Relaxed structures from a DFT study of interstitial H near the interface of Si3N4 on Si(001)

They can include metastable forms and reference structures, such as a clean host or a free molecule. Learned potentials proposed many of the starting structures, and made any amorphous part.

A periodic cell (H19N72Si163, charge -1), relaxed in r2SCAN:
254
Lattice="11.5491 0 0 0 11.5491 0 0.5542 0.4135 28.1478" pbc="T T T"
N 6.864 3.55 0.026
N 11.409 5.05 0.093
Si 6.565 8.968 0.054
N 6.549 10.659 0.111
H 0.108 6.019 0.256
N 4.041 3.934 0.466
N 4.149 0.219 0.57
Si 9.678 0.501 0.742
Si 9.931 4.591 0.996
Si 9.705 8.585 1.019
Si 2.483 3.459 1.152
Si 5.646 3.799 1.217
Si 2.54 11.508 1.24
Si 2.822 7.708 1.324
Si 5.639 11.416 1.415
Si 5.214 7.823 1.54
Si 9.97 2.395 2.194
Si 2.124 5.653 2.351
Si 9.778 6.428 2.394
Si 5.896 5.803 2.516
Si 5.996 1.917 2.58
Si 2.179 9.611 2.576
Si 9.63 10.39 2.569
Si 2.265 1.797 2.706
Si 5.705 9.662 2.927
H 9.747 0.093 3.617
Si 8.048 2.143 3.719
Si 0.18 6.025 3.71
Si 0.189 2.128 3.778
Si 7.888 6.03 3.779
Si 0.132 9.811 3.759
Si 3.97 5.76 3.89
Si 7.795 9.815 3.942
Si 4.146 1.915 4.056
Si 3.839 9.721 4.217
Si 0.19 4.08 5.11
Si 7.927 4.057 5.113
Si 0.198 7.891 5.148
Si 0.142 0.185 5.155
Si 7.904 0.246 5.197
Si 7.845 7.87 5.239
Si 4.049 3.912 5.304
Si 3.953 7.688 5.323
Si 4.003 0.105 5.497
Si 9.829 4.039 6.514
Si 9.816 7.845 6.54
Si 9.807 0.161 6.584
Si 2.066 4.006 6.569
Si 6.023 4.01 6.564
Si 2.03 7.816 6.63
Si 5.933 7.819 6.606
Si 1.993 0.178 6.665
Si 6.022 0.166 6.672
Si 9.811 2.128 7.911
Si 9.814 5.936 7.928
Si 9.806 9.755 7.942
Si 2.041 2.121 7.981
Si 5.972 2.121 7.977
Si 2.064 5.904 7.971
Si 5.965 5.912 7.963
Si 5.967 9.742 7.973
Si 2.069 9.752 7.97
Si 4.006 2.134 9.295
Si 7.908 2.135 9.31
Si 11.686 2.135 9.342
Si 4.012 5.933 9.296
Si 7.89 5.934 9.308
Si 11.71 5.916 9.334
Si 7.884 9.724 9.333
Si 11.716 9.731 9.345
Si 4.017 9.757 9.305
Si 4.016 0.167 10.596
Si 7.891 0.169 10.598
Si 11.715 0.161 10.622
Si 3.999 4.048 10.686
Si 11.715 4.045 10.739
Si 7.88 4.051 10.711
Si 4.013 7.83 10.7
Si 7.871 7.806 10.735
Si 11.726 7.804 10.741
Si 5.951 0.209 11.92
Si 2.102 0.192 11.956
Si 5.916 4.07 12.044
Si 9.797 11.659 11.963
Si 2.109 4.067 12.098
Si 9.796 4.058 12.089
Si 2.117 7.819 12.121
Si 5.917 7.816 12.099
Si 9.796 7.772 12.104
Si 9.805 2.046 13.265
Si 5.883 2.113 13.312
Si 2.072 9.844 13.33
Si 5.977 9.858 13.277
Si 2.143 2.09 13.352
Si 9.795 9.746 13.352
Si 2.139 5.92 13.602
Si 5.881 5.901 13.559
Si 9.801 5.907 13.591
Si 7.854 2.009 14.529
Si 11.726 2.014 14.594
Si 4.046 10.013 14.572
Si 7.862 9.728 14.678
Si 11.706 9.77 14.714
Si 4.025 2.184 14.789
Si 7.81 5.837 14.92
Si 11.761 5.917 14.987
Si 4.026 5.919 15.114
Si 7.851 11.71 15.925
Si 4.121 8.214 15.977
Si 11.641 11.717 16.022
Si 4.013 0.274 16.127
Si 7.87 3.734 16.075
Si 11.719 3.784 16.097
Si 7.771 7.858 16.15
Si 11.84 7.972 16.248
Si 3.998 3.799 16.571
H 9.612 9.783 17.135
Si 9.683 0.674 17.286
Si 9.799 3.149 17.283
Si 9.741 8.294 17.31
Si 2.359 8.677 17.4
Si 6.03 11.697 17.388
Si 1.991 11.784 17.401
Si 5.908 8.526 17.469
Si 6.176 3.216 17.641
Si 1.811 3.307 17.732
N 6.073 10.13 18.184
N 2.112 10.244 18.263
N 6.286 1.548 18.453
N 1.628 1.638 18.482
N 2.773 7.436 18.557
H 6.385 6.669 18.814
N 5.661 7.38 18.753
N 9.811 3.997 18.871
N 6.656 4.336 18.941
N 1.344 4.526 18.94
H 11.588 7.183 18.907
H 6.809 10.094 18.901
N 4.024 5.104 19.436
Si 4.183 6.837 19.417
N 11.133 9.889 19.443
Si 9.928 11.153 19.403
Si 1.358 7.335 19.549
Si 9.823 8.711 19.615
Si 8.233 4.069 19.671
Si 11.337 4.249 19.758
Si 1.246 10.148 19.796
Si 0.784 1.367 20.05
N 8.749 10.076 20.121
N 10.67 0.868 20.229
Si 6.423 1.687 20.213
Si 5.376 4.304 20.185
Si 2.478 4.895 20.265
H 10.049 1.65 20.409
N 7.831 2.621 20.612
N 1.635 8.734 20.557
N 5.11 2.706 20.691
N 0.507 2.925 20.655
N 1.749 6.332 20.823
N 1.593 11.536 20.807
H 4.011 10.267 20.86
N 9.3 7.76 20.985
H 6.141 8.673 21.021
N 8.4 5.05 21.085
N 4.159 7.175 21.191
N 10.957 5.069 21.266
N 5.995 0.562 21.497
Si 2.581 7.726 21.541
H 6.529 5.791 21.606
Si 8.356 9.217 21.603
N 5.788 5.104 21.662
Si 9.602 6.152 21.686
N 6.628 9.22 21.731
N 3.1 4.375 21.811
N 3.994 10.397 21.873
Si 11.254 3.489 22.044
Si 8.305 3.59 21.995
Si 4.888 1.798 22.149
Si 4.294 5.705 22.217
Si 2.659 11.473 22.228
Si 5.705 10.572 22.288
N 3.173 1.578 22.354
N 9.79 2.777 22.379
H 11.6 8.78 22.512
Si 2.511 3.11 22.836
H 11.02 11.591 22.787
N 11.312 7.974 23.055
N 2.413 8.082 23.125
N 0.827 3.047 23.214
N 8.972 9.542 23.228
N 9.296 6.419 23.419
N 7.998 3.812 23.705
N 8.223 0.949 23.849
N 5.441 2.037 23.805
Si 9.823 8.088 23.84
N 2.103 10.841 23.8
N 10.895 11.534 23.797
Si 9.111 2.417 23.906
N 4.227 5.948 23.919
Si 1.107 7.434 23.947
N 6.054 10.822 23.993
N 1.363 5.791 24.094
H 4.442 7.925 24.233
Si 9.233 11.087 24.176
Si 2.672 9.251 24.327
Si 6.586 0.883 24.433
N 3.088 3.532 24.372
H 0.606 5.278 24.541
Si 8.397 5.328 24.485
Si 2.832 5.205 24.749
N 4.309 8.824 24.686
Si 11.991 2.755 24.841
Si 0.804 11.551 24.763
N 7.049 6.305 24.884
Si 5.503 5.641 25.024
N 10.285 2.521 25.069
Si 4.47 2.796 25.07
N 1.408 8.44 25.338
Si 5.565 9.77 25.287
N 1.302 1.494 25.524
N 10.098 8.407 25.56
N 5.244 4.138 25.79
N 8.806 10.846 25.846
N 11.951 4.093 25.902
N 9.119 4.887 26.013
N 11.893 10.726 26.129
N 6.559 1.008 26.17
N 3.923 1.734 26.312
Si 10.309 3.723 26.261
N 6.981 8.849 26.273
Si 11.665 9.054 26.277
Si 6.777 7.087 26.445
Si 8.82 9.238 26.362
N 2.821 5.342 26.486
N 4.736 10.581 26.508
N 5.203 6.518 26.572
Si 2.305 1.724 26.944
Si 7.989 0.411 27.013
Si 5.03 0.63 27
H 4.04 10.03 26.993
Si 4.448 5.062 27.076
Si 1.419 4.586 27.165
H 10.292 3.285 27.651
Si 8.596 5.1 27.69
N 7.812 6.606 27.68
N 9.009 1.398 27.827
Si 11.973 11.121 27.807
N 2.06 3.19 27.936
H 2.988 8.303 28.042
N 11.588 9.297 28.034
N 2.031 11.892 27.993
H 7.763 2.995 28.104
H 8.401 7.336 28.074
N 8.841 9.034 28.069

A periodic cell (H19N72Si163, net moment 1 μB), relaxed in r2SCAN:
254
Lattice="11.5491 0 0 0 11.5491 0 0.5542 0.4135 28.1478" pbc="T T T"
N 6.824 3.587 0.012
Si 6.578 9.008 0.046
N 11.4 5.053 0.088
N 6.598 10.709 0.107
H 0.115 6.011 0.285
N 4.023 3.947 0.475
N 4.142 0.205 0.569
Si 9.593 0.643 0.573
Si 9.924 4.572 0.975
Si 9.738 8.454 0.966
Si 2.466 3.469 1.153
Si 5.628 3.829 1.219
Si 2.529 11.519 1.245
Si 2.835 7.722 1.335
Si 5.649 11.445 1.4
Si 5.233 7.859 1.54
H 8.958 11.247 1.655
Si 9.95 2.39 2.202
Si 2.137 5.665 2.361
Si 9.786 6.392 2.392
Si 5.897 5.83 2.515
Si 5.985 1.94 2.574
Si 2.191 9.625 2.59
Si 2.267 1.803 2.707
Si 9.756 9.962 2.693
Si 5.757 9.696 2.922
Si 8.033 2.155 3.723
Si 0.2 6.036 3.725
Si 0.188 2.109 3.771
Si 7.886 6.043 3.783
Si 3.982 5.772 3.899
Si 0.204 9.782 3.894
Si 7.839 9.804 4.013
Si 4.145 1.926 4.061
Si 3.88 9.728 4.222
Si 0.188 4.071 5.11
Si 7.939 4.066 5.126
Si 0.184 0.197 5.212
Si 7.913 0.26 5.23
Si 0.232 7.848 5.237
Si 4.059 3.921 5.309
Si 3.975 7.693 5.334
Si 7.864 7.849 5.29
Si 4.021 0.114 5.5
Si 9.84 4.042 6.527
Si 9.825 0.162 6.613
Si 2.074 4.005 6.571
Si 6.031 4.015 6.573
Si 5.942 7.811 6.635
Si 9.833 7.834 6.587
Si 2.032 0.183 6.705
Si 6.029 0.172 6.692
Si 2.077 7.796 6.677
Si 9.826 2.135 7.928
Si 2.058 2.133 8.001
Si 5.992 2.13 7.992
Si 2.091 5.884 8
Si 5.979 5.904 7.987
Si 9.828 5.924 7.96
Si 2.086 9.747 7.995
Si 5.985 9.742 7.989
Si 9.82 9.753 7.969
Si 4.025 2.137 9.312
Si 7.923 2.135 9.329
Si 4.032 5.919 9.326
Si 7.902 5.928 9.333
Si 4.035 9.759 9.324
Si 11.702 2.137 9.361
Si 11.731 5.912 9.355
Si 7.897 9.725 9.355
Si 11.732 9.732 9.367
Si 4.03 0.169 10.612
Si 7.902 0.17 10.616
Si 11.729 0.163 10.639
Si 4.019 4.041 10.714
Si 7.893 4.048 10.734
Si 4.028 7.827 10.714
Si 11.73 4.044 10.76
Si 7.883 7.804 10.754
Si 11.74 7.802 10.759
Si 5.962 0.211 11.937
Si 2.115 0.193 11.971
Si 9.81 11.66 11.978
Si 2.123 4.064 12.117
Si 5.932 4.066 12.068
Si 9.81 4.058 12.107
Si 2.131 7.819 12.135
Si 5.929 7.815 12.115
Si 9.808 7.772 12.119
Si 9.817 2.046 13.279
Si 5.894 2.109 13.332
Si 2.083 9.845 13.342
Si 5.986 9.858 13.29
Si 2.155 2.089 13.37
Si 9.806 9.747 13.365
Si 2.151 5.921 13.616
Si 5.891 5.901 13.575
Si 9.812 5.908 13.605
Si 7.866 2.007 14.541
Si 11.736 2.014 14.607
Si 4.056 10.015 14.584
Si 7.872 9.728 14.688
Si 11.716 9.772 14.725
Si 4.035 2.184 14.805
Si 7.821 5.838 14.931
Si 11.771 5.919 14.999
Si 4.035 5.92 15.129
Si 7.859 11.709 15.934
Si 4.128 8.217 15.988
Si 11.648 11.718 16.033
Si 4.02 0.273 16.14
Si 7.877 3.735 16.081
Si 11.725 3.786 16.106
Si 7.777 7.858 16.159
Si 11.846 7.973 16.258
Si 4.003 3.801 16.582
H 9.617 9.784 17.137
Si 9.689 0.676 17.293
Si 9.803 3.151 17.29
Si 9.746 8.296 17.316
Si 2.363 8.682 17.408
Si 6.038 11.696 17.397
Si 1.996 11.787 17.411
Si 5.916 8.528 17.479
Si 6.182 3.218 17.645
Si 1.815 3.309 17.741
N 6.084 10.13 18.195
N 2.112 10.248 18.272
N 1.629 1.641 18.491
N 6.293 1.55 18.456
N 2.776 7.44 18.562
H 6.385 6.661 18.812
N 5.667 7.379 18.759
N 9.811 4.002 18.876
N 6.659 4.341 18.943
N 1.347 4.531 18.945
H 11.588 7.181 18.911
H 6.82 10.094 18.912
N 4.026 5.109 19.438
Si 4.186 6.841 19.419
Si 9.925 11.157 19.409
N 11.129 9.892 19.451
Si 1.358 7.337 19.552
Si 9.821 8.715 19.62
Si 8.234 4.074 19.674
Si 11.338 4.256 19.76
Si 1.242 10.151 19.801
Si 0.778 1.37 20.056
N 8.744 10.078 20.123
N 10.664 0.873 20.236
Si 6.423 1.691 20.214
Si 5.378 4.308 20.184
Si 2.481 4.901 20.268
H 10.043 1.657 20.405
N 7.827 2.628 20.619
N 1.633 8.736 20.561
N 5.106 2.71 20.685
N 0.501 2.93 20.656
N 1.753 6.336 20.829
N 1.584 11.538 20.816
H 3.988 10.26 20.867
N 9.297 7.765 20.993
H 6.131 8.666 21.027
N 8.398 5.056 21.09
N 4.164 7.179 21.195
N 10.957 5.076 21.27
N 5.989 0.568 21.499
Si 2.585 7.731 21.54
H 6.531 5.792 21.604
Si 8.347 9.219 21.6
N 5.791 5.104 21.664
Si 9.601 6.156 21.688
N 6.619 9.221 21.73
N 3.104 4.38 21.815
N 3.982 10.403 21.879
Si 11.248 3.494 22.043
Si 8.299 3.598 22
Si 4.877 1.805 22.139
Si 4.299 5.709 22.218
Si 2.648 11.481 22.233
Si 5.695 10.574 22.278
N 3.165 1.584 22.354
N 9.784 2.786 22.385
H 11.596 8.782 22.495
Si 2.509 3.117 22.834
H 11.028 11.583 22.797
N 11.311 7.988 23.058
N 2.416 8.095 23.123
N 0.826 3.051 23.208
N 8.962 9.548 23.23
N 9.297 6.424 23.426
N 7.993 3.82 23.714
N 5.426 2.05 23.798
Si 9.819 8.095 23.836
N 2.098 10.853 23.816
N 10.889 11.536 23.807
N 8.215 0.96 23.857
Si 9.107 2.428 23.91
N 4.232 5.951 23.922
Si 1.11 7.445 23.939
N 6.044 10.828 23.985
N 1.369 5.804 24.084
H 4.446 7.933 24.222
Si 9.225 11.093 24.166
Si 2.676 9.261 24.325
Si 6.566 0.892 24.41
N 3.076 3.538 24.377
H 0.607 5.285 24.514
Si 8.399 5.334 24.491
Si 2.832 5.214 24.746
N 4.311 8.825 24.69
Si 11.994 2.768 24.832
Si 0.792 11.554 24.779
N 7.052 6.311 24.9
Si 5.505 5.644 25.03
N 10.291 2.539 25.065
Si 4.459 2.801 25.07
N 1.411 8.447 25.335
Si 5.563 9.779 25.28
N 1.28 1.501 25.539
N 10.098 8.414 25.561
N 5.236 4.141 25.797
N 8.8 10.856 25.841
N 11.958 4.114 25.885
N 9.117 4.888 26.029
N 6.518 1.007 26.146
N 11.874 10.73 26.153
N 3.901 1.737 26.316
Si 10.32 3.733 26.259
N 6.991 8.864 26.287
Si 11.669 9.051 26.265
Si 8.825 9.251 26.358
N 2.819 5.353 26.487
Si 6.776 7.098 26.453
N 4.738 10.569 26.521
N 5.205 6.524 26.583
Si 2.284 1.732 26.949
Si 7.966 0.451 26.95
Si 5.004 0.628 26.989
H 4.045 10.008 26.998
Si 4.443 5.07 27.078
Si 1.416 4.598 27.154
N 8.98 1.555 27.629
H 10.409 3.366 27.674
Si 8.578 5.114 27.689
N 7.814 6.627 27.693
Si 11.956 11.095 27.837
N 2.042 3.201 27.941
H 7.692 3.03 28.026
N 11.614 9.26 28.034
N 1.996 11.907 28.015
H 8.405 7.356 28.077
H 2.994 8.32 28.055
N 8.859 9.056 28.078

A periodic cell (H19N72Si163, charge +1), relaxed in r2SCAN:
254
Lattice="11.5491 0 0 0 11.5491 0 0.5542 0.4135 28.1478" pbc="T T T"
N 6.852 3.56 0.018
Si 6.568 8.97 0.033
N 11.401 5.057 0.075
N 6.59 10.664 0.125
H 0.151 5.998 0.3
N 4.033 3.939 0.465
N 4.158 0.211 0.572
Si 9.79 0.681 0.584
Si 9.726 8.451 0.939
Si 9.923 4.6 0.957
Si 2.477 3.464 1.144
Si 5.636 3.813 1.211
Si 2.551 11.518 1.244
Si 2.826 7.713 1.32
Si 5.653 11.425 1.41
Si 5.221 7.836 1.533
H 9.494 11.365 2.14
Si 9.963 2.441 2.225
Si 2.134 5.66 2.351
Si 9.778 6.397 2.398
Si 5.887 5.814 2.51
Si 5.986 1.927 2.571
Si 2.19 9.621 2.576
Si 2.275 1.805 2.702
Si 9.68 9.914 2.707
Si 5.717 9.674 2.921
Si 8.025 2.155 3.725
Si 0.199 6.043 3.715
Si 0.208 2.135 3.783
Si 7.87 6.039 3.781
Si 3.973 5.767 3.895
Si 0.195 9.83 3.87
Si 7.771 9.793 4.048
Si 4.148 1.926 4.061
Si 3.854 9.725 4.232
Si 0.184 4.092 5.119
Si 7.934 4.067 5.128
Si 0.168 0.224 5.22
Si 7.905 0.264 5.241
Si 0.194 7.871 5.207
Si 4.051 3.921 5.308
Si 3.956 7.688 5.331
Si 7.841 7.83 5.304
Si 4.011 0.117 5.498
Si 9.832 4.047 6.529
Si 9.813 0.168 6.623
Si 2.068 4.018 6.572
Si 6.021 4.018 6.572
Si 5.916 7.811 6.641
Si 9.815 7.84 6.589
Si 2.024 0.197 6.704
Si 6.014 0.175 6.695
Si 2.048 7.822 6.656
Si 9.815 2.143 7.933
Si 2.044 2.145 8.001
Si 5.981 2.136 7.993
Si 2.064 5.905 7.987
Si 5.965 5.905 7.989
Si 9.817 5.929 7.962
Si 5.974 9.745 7.99
Si 2.071 9.759 7.992
Si 9.809 9.757 7.974
Si 4.012 2.145 9.309
Si 7.912 2.141 9.331
Si 4.011 5.934 9.315
Si 7.888 5.934 9.333
Si 4.022 9.768 9.322
Si 11.691 2.143 9.363
Si 11.717 5.918 9.357
Si 7.885 9.73 9.357
Si 11.721 9.737 9.369
Si 4.019 0.177 10.61
Si 7.893 0.175 10.616
Si 11.718 0.168 10.639
Si 4.001 4.053 10.705
Si 7.883 4.055 10.733
Si 4.016 7.836 10.711
Si 11.719 4.05 10.761
Si 7.873 7.809 10.755
Si 11.73 7.808 10.761
Si 5.952 0.217 11.934
Si 2.105 0.198 11.969
Si 9.8 11.664 11.978
Si 2.112 4.069 12.115
Si 5.918 4.076 12.061
Si 9.799 4.064 12.107
Si 2.121 7.824 12.134
Si 5.918 7.821 12.113
Si 9.798 7.777 12.12
Si 5.884 2.118 13.326
Si 9.808 2.051 13.278
Si 2.075 9.85 13.341
Si 5.977 9.864 13.287
Si 2.147 2.093 13.367
Si 9.798 9.752 13.364
Si 2.143 5.926 13.614
Si 5.882 5.907 13.572
Si 9.804 5.913 13.605
Si 7.856 2.013 14.537
Si 11.728 2.017 14.604
Si 4.048 10.018 14.582
Si 7.864 9.733 14.685
Si 11.709 9.775 14.723
Si 4.027 2.188 14.801
Si 7.812 5.843 14.929
Si 11.764 5.923 14.996
Si 4.028 5.923 15.127
Si 7.851 11.714 15.931
Si 4.123 8.219 15.983
Si 11.642 11.721 16.03
Si 4.015 0.277 16.136
Si 7.872 3.739 16.079
Si 11.722 3.789 16.101
Si 7.771 7.863 16.155
Si 11.842 7.976 16.254
Si 3.999 3.804 16.578
H 9.615 9.789 17.137
Si 9.684 0.68 17.29
Si 9.801 3.154 17.284
Si 9.742 8.3 17.31
Si 2.36 8.682 17.404
Si 6.032 11.698 17.395
Si 1.993 11.788 17.407
Si 5.911 8.531 17.474
Si 6.177 3.218 17.642
Si 1.814 3.31 17.735
N 6.077 10.132 18.192
N 2.111 10.248 18.268
N 1.629 1.643 18.487
N 6.287 1.551 18.456
N 2.773 7.438 18.558
H 6.383 6.659 18.8
N 5.664 7.377 18.75
N 9.813 4.002 18.873
N 6.658 4.339 18.942
N 1.346 4.531 18.942
H 11.583 7.181 18.912
H 6.814 10.096 18.907
N 4.026 5.105 19.439
Si 4.185 6.838 19.411
N 11.13 9.896 19.448
Si 9.927 11.162 19.406
Si 1.356 7.335 19.548
Si 9.822 8.719 19.613
Si 8.234 4.073 19.667
Si 11.339 4.255 19.756
Si 1.243 10.151 19.796
Si 0.782 1.372 20.052
N 8.745 10.082 20.122
N 10.668 0.874 20.237
Si 6.425 1.691 20.212
Si 5.38 4.307 20.184
Si 2.479 4.898 20.265
H 10.047 1.66 20.397
N 7.832 2.626 20.614
N 1.631 8.736 20.559
N 5.112 2.71 20.693
N 0.508 2.931 20.657
N 1.753 6.335 20.826
N 1.59 11.539 20.812
H 3.998 10.242 20.872
N 9.302 7.769 20.99
H 6.13 8.66 21.042
N 8.398 5.056 21.082
N 4.166 7.178 21.189
N 10.958 5.075 21.268
N 5.999 0.569 21.505
Si 2.588 7.73 21.53
H 6.523 5.801 21.599
Si 8.35 9.222 21.594
N 5.792 5.103 21.667
Si 9.601 6.156 21.675
N 6.624 9.22 21.738
N 3.1 4.378 21.815
N 3.991 10.4 21.882
Si 11.252 3.494 22.04
Si 8.3 3.598 21.99
Si 4.887 1.803 22.145
Si 4.295 5.707 22.21
Si 2.657 11.48 22.223
Si 5.704 10.577 22.28
N 3.175 1.581 22.361
N 9.786 2.789 22.387
H 11.602 8.758 22.458
Si 2.509 3.112 22.832
H 11.029 11.596 22.795
N 11.317 7.988 23.051
N 2.422 8.09 23.116
N 0.824 3.043 23.215
N 8.967 9.55 23.23
N 9.293 6.428 23.413
N 7.991 3.822 23.708
N 5.439 2.044 23.809
Si 9.823 8.094 23.818
N 2.106 10.849 23.81
N 10.896 11.542 23.805
N 8.225 0.957 23.86
Si 9.105 2.43 23.905
N 4.224 5.95 23.917
Si 1.114 7.44 23.926
N 6.054 10.83 23.994
N 1.367 5.798 24.079
H 4.447 7.933 24.227
Si 9.232 11.092 24.163
Si 2.679 9.257 24.314
Si 6.583 0.891 24.425
N 3.078 3.531 24.378
H 0.596 5.278 24.483
Si 8.389 5.344 24.466
Si 2.829 5.208 24.739
N 4.311 8.825 24.694
Si 11.987 2.753 24.836
Si 0.804 11.549 24.763
N 7.042 6.316 24.885
Si 5.498 5.646 25.017
N 10.276 2.533 25.08
Si 4.467 2.803 25.064
N 1.416 8.437 25.329
Si 5.563 9.78 25.275
N 1.283 1.492 25.544
N 10.104 8.403 25.552
N 5.243 4.143 25.793
N 8.82 10.848 25.848
N 11.959 4.103 25.89
N 9.115 4.915 26.008
N 11.888 10.718 26.137
N 6.564 1.008 26.174
Si 10.318 3.769 26.228
Si 11.668 9.037 26.244
N 3.922 1.736 26.316
N 6.995 8.855 26.283
Si 8.826 9.235 26.343
Si 6.769 7.089 26.44
N 2.82 5.345 26.485
N 4.759 10.575 26.526
N 5.198 6.525 26.574
Si 2.304 1.728 26.938
Si 5.029 0.633 26.994
H 4.051 10.024 26.993
Si 7.987 11.943 26.99
Si 4.446 5.069 27.069
Si 1.422 4.592 27.151
H 10.305 3.345 27.63
Si 8.577 5.109 27.672
N 7.79 6.608 27.693
N 9.014 1.386 27.827
Si 12.023 11.061 27.805
N 2.044 3.19 27.939
H 2.985 8.317 28.042
N 11.617 9.264 28.028
N 2.03 11.891 28.004
H 7.721 3.003 28.071
H 8.389 7.333 28.073
N 8.857 9.026 28.062
